Relaxed structures from a DFT study of one Sc atom on free-standing monolayer 1H-TaS2 with two S vacancies, one in each face and as close as they can be

They can include metastable forms and reference structures, such as a clean host or a free molecule. Learned potentials proposed many of the starting structures, and made any amorphous part.

A slab (S30ScTa16, net moment 0.6 μB), relaxed in rev-vdW-DF2:
47
Lattice="13.3021 0 0 -6.6511 11.52 0 0 0 17" pbc="T T F"
S 6.647 0.002 6.549
S 11.656 2.827 6.542
S 3.325 5.763 6.547
S 8.271 8.679 6.544
S 3.268 0.028 6.553
S 10.036 0.014 6.602
S 1.659 2.824 6.556
S 4.97 2.874 6.55
S 8.325 2.893 6.593
S 0.016 5.769 6.584
S 6.661 5.777 6.584
S 9.96 5.755 6.574
S -1.65 8.645 6.587
S 1.69 8.655 6.585
S 5.028 8.687 6.604
Ta 1.57 0.907 8.072
Ta 11.749 0.923 8.07
Ta 5.007 0.972 8.119
Ta 8.276 0.963 8.122
Ta -0.001 3.797 8.111
Ta 6.607 3.83 8.13
Ta 10.02 3.829 8.135
Ta 3.346 3.862 8.122
Ta -1.677 6.7 8.136
Ta 1.704 6.73 8.138
Ta 4.968 6.682 8.125
Ta 8.326 6.751 8.136
Ta -3.363 9.621 8.108
Ta 0.031 9.63 8.135
Ta 6.675 9.724 8.071
Ta 3.351 9.615 8.165
S 3.232 0.025 9.653
S 6.63 0.012 9.708
S 9.991 0.071 9.73
S -1.588 2.771 9.694
S 1.636 2.792 9.655
S 4.957 2.865 9.7
S 8.323 2.894 9.673
S 0.014 5.748 9.678
S 3.324 5.743 9.716
S 6.664 5.774 9.683
S 9.966 5.757 9.707
S 1.676 8.649 9.717
S 5.055 8.625 9.733
S -1.669 8.656 9.67
S -5.049 8.761 9.69
Sc 5.518 10.876 10.458

A slab (S30ScTa16, net moment 0.6 μB), relaxed in rev-vdW-DF2:
47
Lattice="13.3021 0 0 -6.6511 11.52 0 0 0 17" pbc="T T F"
S 3.322 5.736 6.549
S 9.971 5.74 6.55
S -3.381 11.514 6.544
S 3.378 11.51 6.542
S 1.641 2.799 6.604
S 4.979 2.84 6.585
S 8.307 2.841 6.593
S 11.656 2.799 6.603
S -0.001 5.706 6.586
S 6.646 5.756 6.551
S -1.661 8.604 6.587
S 1.661 8.599 6.583
S 5.034 8.65 6.555
S 8.259 8.654 6.552
S -0.004 11.515 6.574
Ta 1.567 0.855 8.071
Ta 4.966 0.911 8.136
Ta 8.343 0.905 8.136
Ta 11.725 0.86 8.07
Ta 9.955 3.849 8.123
Ta 3.347 3.852 8.126
Ta 6.638 3.861 8.131
Ta -1.675 6.656 8.135
Ta 1.674 6.658 8.138
Ta 4.978 6.671 8.122
Ta 8.312 6.676 8.119
Ta -3.364 9.599 8.108
Ta 0.009 9.599 8.136
Ta 3.361 9.599 8.111
Ta 6.65 9.684 8.071
Ta -0.001 3.788 8.166
S 1.708 2.807 9.734
S 4.982 2.84 9.684
S 8.306 2.843 9.674
S 11.584 2.809 9.73
S -0.003 5.721 9.718
S 3.339 5.747 9.716
S 9.954 5.749 9.709
S 6.648 5.773 9.701
S -1.681 8.615 9.671
S 1.679 8.611 9.679
S 5.05 8.685 9.655
S 8.244 8.686 9.653
S -3.461 11.489 9.69
S -0.003 11.507 9.708
S 3.456 11.487 9.694
Sc -0.009 1.279 10.458

A slab (S30ScTa16), relaxed in rev-vdW-DF2:
47
Lattice="13.3021 0 0 -6.6511 11.52 0 0 0 17" pbc="T T F"
S -4.463 9.125 6.151
S 3.258 0.266 7.076
S 1.643 3.038 7.146
S -1.539 8.59 7.128
S 11.54 3.011 7.21
S 10.013 0.001 7.295
S 6.662 0.08 7.258
S 4.997 2.954 7.344
S 0 5.848 7.265
S 1.709 8.69 7.297
S 8.261 2.906 7.392
S 3.429 5.88 7.364
S 6.625 5.802 7.613
S 9.776 5.923 7.551
Ta 7.482 8.055 7.602
S 5.273 8.892 7.655
Ta -3.314 9.687 8.349
Ta 1.555 1.189 8.633
Ta 11.582 1.155 8.729
Ta 4.934 0.945 8.792
Ta -0.035 3.919 8.785
Ta -0.02 9.67 8.78
Ta 8.306 0.968 8.878
Ta 9.93 3.836 8.948
Ta 3.287 3.895 8.851
Ta -1.635 6.731 8.856
Ta 1.683 6.765 8.871
Ta 3.279 9.6 8.949
Ta 6.616 3.762 9.032
Ta 4.847 6.742 9.154
Ta 8.242 6.241 9.587
Sc 6.347 10.052 9.742
S -4.964 8.626 9.863
S -3.651 11.447 10.142
S -1.825 8.75 10.216
S 1.571 2.826 10.343
S 10.185 0.033 10.434
S 4.834 2.784 10.443
S -1.614 2.857 10.408
S 0.004 5.79 10.407
S 1.545 8.692 10.431
S -0.081 11.517 10.39
S 8.321 2.786 10.528
S 3.182 5.701 10.539
S -3.08 5.677 10.694
S 6.389 5.597 10.849
S 4.749 8.594 10.79

A slab (S30ScTa16, net moment 0.6 μB), relaxed in rev-vdW-DF2:
47
Lattice="13.3021 0 0 -6.6511 11.52 0 0 0 17" pbc="T T F"
Sc 0.014 1.286 6.542
S 1.725 2.817 7.271
S 4.997 2.846 7.311
S 11.602 2.814 7.265
S 8.32 2.853 7.33
S 0.014 5.729 7.284
S 3.353 5.755 7.284
S 6.666 5.78 7.3
S 9.967 5.756 7.293
S -1.665 8.623 7.333
S 1.693 8.618 7.319
S 5.065 8.692 7.347
S 8.258 8.696 7.346
S -3.447 11.498 7.311
S 0.009 11.516 7.293
S 3.47 11.494 7.306
Ta 0.01 3.795 8.835
Ta 1.583 0.863 8.932
Ta 4.981 0.922 8.865
Ta 8.357 0.91 8.865
Ta 11.741 0.866 8.927
Ta 3.371 3.862 8.876
Ta 6.642 3.867 8.869
Ta 9.981 3.852 8.877
Ta -1.66 6.661 8.865
Ta 1.692 6.67 8.863
Ta 4.993 6.674 8.879
Ta 8.326 6.69 8.881
Ta -3.352 9.608 8.893
Ta 0.03 9.608 8.864
Ta 3.374 9.606 8.889
Ta 6.665 9.692 8.929
S 6.66 0.003 10.426
S 1.658 2.81 10.395
S 4.995 2.847 10.422
S 11.673 2.803 10.4
S 8.323 2.852 10.403
S -3.319 5.746 10.448
S 0.016 5.714 10.413
S 6.665 5.764 10.449
S -1.645 8.611 10.411
S 1.676 8.607 10.42
S 5.048 8.657 10.443
S 8.274 8.663 10.45
S 3.287 0.003 10.458
S 3.336 5.744 10.454
S 3.395 11.517 10.456

A slab (S30ScTa16, net moment 0.1 μB), relaxed in rev-vdW-DF2:
47
Lattice="13.3021 0 0 -6.6511 11.52 0 0 0 17" pbc="T T F"
S 9.991 0.024 6.548
S 1.608 2.818 6.545
S 9.935 5.76 6.542
S 4.989 8.667 6.539
S 3.213 0.007 6.594
S 6.605 -0.001 6.552
S 11.598 2.815 6.557
S 4.929 2.879 6.596
S 8.278 2.861 6.553
S 3.299 5.75 6.573
S -0.052 5.758 6.575
S 6.588 5.769 6.573
S -1.737 8.648 6.585
S 1.611 8.638 6.589
S 8.239 8.678 6.603
Ta 1.506 0.916 8.074
Ta 4.972 0.943 8.126
Ta 11.697 0.899 8.07
Ta 8.261 0.955 8.118
Ta -0.038 3.79 8.111
Ta 3.242 3.833 8.137
Ta 6.651 3.838 8.129
Ta 9.906 3.86 8.115
Ta -1.724 6.711 8.131
Ta 1.632 6.694 8.138
Ta 4.937 6.747 8.135
Ta 8.283 6.658 8.119
Ta -0.066 9.619 8.135
Ta 3.334 9.624 8.107
Ta 6.589 9.713 8.063
Ta -3.384 9.619 8.164
S 11.618 2.785 9.647
S 6.627 0.009 9.707
S 10.029 0.02 9.654
S 3.263 0.061 9.745
S 1.545 2.766 9.695
S 4.932 2.882 9.672
S 8.295 2.855 9.693
S -0.055 5.738 9.682
S 9.935 5.738 9.709
S 3.294 5.755 9.71
S 6.589 5.769 9.691
S -1.722 8.639 9.712
S 1.632 8.648 9.669
S 8.209 8.611 9.722
S 5.008 8.757 9.691
Sc -5.569 10.851 10.461

A slab (S30ScTa16), relaxed in rev-vdW-DF2:
47
Lattice="13.3021 0 0 -6.6511 11.52 0 0 0 17" pbc="T T F"
S 3.567 0.19 6.55
S 1.689 2.977 6.647
S -1.76 3.053 6.657
S -1.666 8.636 6.705
S 6.761 0.051 6.793
S -0.013 5.828 6.766
S 1.705 8.639 6.806
S 3.409 11.431 6.757
S 8.278 2.923 6.894
S 5.062 2.966 6.877
S 3.418 5.811 6.932
S 9.67 6.086 7.077
S 5.17 8.613 7.138
S -5.6 10.447 7.054
S 6.629 5.793 7.182
Ta 7.579 8.029 7.306
Ta 1.716 1.046 8.048
Ta -3.278 9.765 8.084
Ta 11.487 1.219 8.187
Ta 5.025 0.97 8.328
Ta -0.018 3.86 8.265
Ta 0.01 9.639 8.304
Ta 8.426 0.991 8.372
Ta 3.325 3.834 8.396
Ta 9.936 3.843 8.45
Ta -1.64 6.735 8.375
Ta 1.633 6.722 8.386
Ta 3.276 9.52 8.46
Ta 6.648 3.764 8.583
Ta 4.866 6.696 8.722
Ta 8.203 6.205 9.202
Sc 6.263 9.906 9.206
S -4.964 8.627 9.59
S 3.195 0.037 9.752
S 1.554 2.741 9.79
S -1.769 8.725 9.805
S -1.608 2.857 9.912
S -0.001 5.73 9.909
S 1.555 8.654 9.949
S 0.048 11.508 9.897
S 3.626 11.483 9.931
S 4.892 2.77 9.995
S 8.38 2.776 10.05
S 3.146 5.635 10.056
S -3.049 5.688 10.214
S 4.681 8.512 10.36
S 6.353 5.551 10.45

A slab (S30ScTa16, net moment 0.6 μB), relaxed in rev-vdW-DF2:
47
Lattice="13.3021 0 0 -6.6511 11.52 0 0 0 17" pbc="T T F"
Sc 5.526 10.861 6.542
S 3.231 0.016 7.347
S 6.632 0.006 7.294
S 9.997 0.062 7.264
S -1.585 2.764 7.307
S 1.639 2.784 7.348
S 4.961 2.853 7.301
S 8.323 2.885 7.33
S 0.017 5.74 7.319
S 3.326 5.736 7.284
S 6.667 5.766 7.311
S 9.968 5.751 7.294
S -1.668 8.647 7.333
S 1.681 8.639 7.285
S 5.057 8.614 7.273
S -5.048 8.753 7.313
Ta 3.352 9.611 8.836
Ta 1.571 0.898 8.93
Ta 8.29 0.948 8.877
Ta 11.754 0.915 8.928
Ta 5.003 0.96 8.881
Ta 0.001 3.792 8.889
Ta 6.606 3.833 8.87
Ta 10.024 3.824 8.866
Ta 3.35 3.856 8.879
Ta -1.67 6.688 8.865
Ta 1.702 6.716 8.864
Ta 4.974 6.664 8.877
Ta 8.325 6.742 8.865
Ta -3.362 9.615 8.894
Ta 0.035 9.622 8.865
Ta 6.675 9.715 8.934
S 10.043 0.006 10.402
S 1.661 2.816 10.443
S 4.975 2.862 10.448
S 8.325 2.882 10.403
S 9.961 5.748 10.426
S 0.018 5.76 10.421
S 6.665 5.768 10.423
S -1.647 8.636 10.413
S 1.695 8.646 10.414
S 5.028 8.675 10.396
S -0.001 11.517 10.448
S 3.267 0.02 10.45
S 11.66 2.817 10.457
S 3.326 5.755 10.455
S 8.274 8.669 10.458
